Relaxed crystal structures

MnSc2Se2S2 (Cm), relaxed in r2SCAN:
{"group": "Cm", "cell": {"a": 13.877, "b": 3.757, "c": 6.545, "beta": 117.58}, "sites": [["Mn", "2a", 0, 0, 0], ["Sc", "2a", 0.262, 0, 0.3071], ["Sc", "2a", 0.7312, 0, 0.7543], ["Se", "2a", 0.1135, 0, 0.4644], ["Se", "2a", 0.369, 0, 0.053], ["S", "2a", 0.6335, 0, 0.0099], ["S", "2a", 0.867, 0, 0.5789]]}

MnSc2Se2S2 (Imma), relaxed in r2SCAN:
{"group": "Imma", "cell": {"a": 7.689, "b": 7.684, "c": 10.813}, "sites": [["Mn", "4e", 0, 0.25, 0.1473], ["Sc", "4b", 0, 0, 0.5], ["Sc", "4d", 0.25, 0.25, 0.75], ["S", "8h", 0, 0.9787, 0.2607], ["Se", "8i", 0.2554, 0.25, 0.9994]]}

Zn3MnS4 (P3m1), relaxed in HSE06:
{"group": "P3m1", "cell": {"a": 3.867, "c": 12.704}, "sites": [["Zn", "1a", 0, 0, 0], ["Zn", "1a", 0, 0, 0.4912], ["Zn", "1b", "1/3", "2/3", 0.2456], ["Mn", "1b", "1/3", "2/3", 0.7448], ["S", "1a", 0, 0, 0.306], ["S", "1a", 0, 0, 0.8147], ["S", "1b", "1/3", "2/3", 0.0602], ["S", "1b", "1/3", "2/3", 0.5526]]}

CdCr2SeS3 (Imm2), relaxed in r2SCAN:
{"group": "Imm2", "cell": {"a": 7.343, "b": 7.386, "c": 10.411}, "sites": [["Cd", "2a", 0, 0, 0], ["Cd", "2b", 0, 0.5, 0.275], ["Cr", "4c", 0.2484, 0, 0.3991], ["Cr", "4d", 0, 0.2436, 0.645], ["Se", "4c", 0.2731, 0, 0.1565], ["S", "4c", 0.2217, 0, 0.6327], ["S", "4d", 0, 0.2173, 0.413], ["S", "4d", 0, 0.286, 0.877]]}

CdCr2SeS3 (Imm2), relaxed in HSE06:
{"group": "Imm2", "cell": {"a": 7.351, "b": 7.382, "c": 10.418}, "sites": [["Cd", "2a", 0, 0, 0], ["Cd", "2b", 0, 0.5, 0.2735], ["Cr", "4c", 0.2485, 0, 0.3978], ["Cr", "4d", 0, 0.2435, 0.6438], ["Se", "4c", 0.2739, 0, 0.1557], ["S", "4c", 0.2215, 0, 0.6311], ["S", "4d", 0, 0.2169, 0.4119], ["S", "4d", 0, 0.2861, 0.8756]]}

Mn3Se2S4 (P3m1), relaxed in r2SCAN:
{"group": "P3m1", "cell": {"a": 3.432, "c": 18.043}, "sites": [["Mn", "1a", 0, 0, 0], ["Mn", "1a", 0, 0, 0.3205], ["Mn", "1a", 0, 0, 0.6614], ["Se", "1b", "1/3", "2/3", 0.5803], ["Se", "1b", "1/3", "2/3", 0.9187], ["S", "1b", "1/3", "2/3", 0.2495], ["S", "1c", "2/3", "1/3", 0.0697], ["S", "1c", "2/3", "1/3", 0.3916], ["S", "1c", "2/3", "1/3", 0.7312]]}

Mn3Se2S4 (P21/c), relaxed in r2SCAN:
{"group": "P2_1/c", "cell": {"a": 18.58, "b": 6.174, "c": 6.187, "beta": 90.35}, "sites": [["Mn", "2a", 0, 0, 0], ["Mn", "2d", 0.5, 0, 0.5], ["Mn", "4e", 0.3409, 0.0052, -0.0056], ["Mn", "4e", 0.1686, 0.5017, -0.0024], ["Se", "4e", 0.132, 0.3925, 0.3876], ["Se", "4e", 0.7921, 0.3932, 0.3913], ["S", "4e", 0.469, 0.3996, 0.3995], ["S", "4e", 0.3054, 0.1, 0.5964], ["S", "4e", 0.6302, 0.098, 0.5994], ["S", "4e", 0.9677, 0.0996, 0.5976]]}
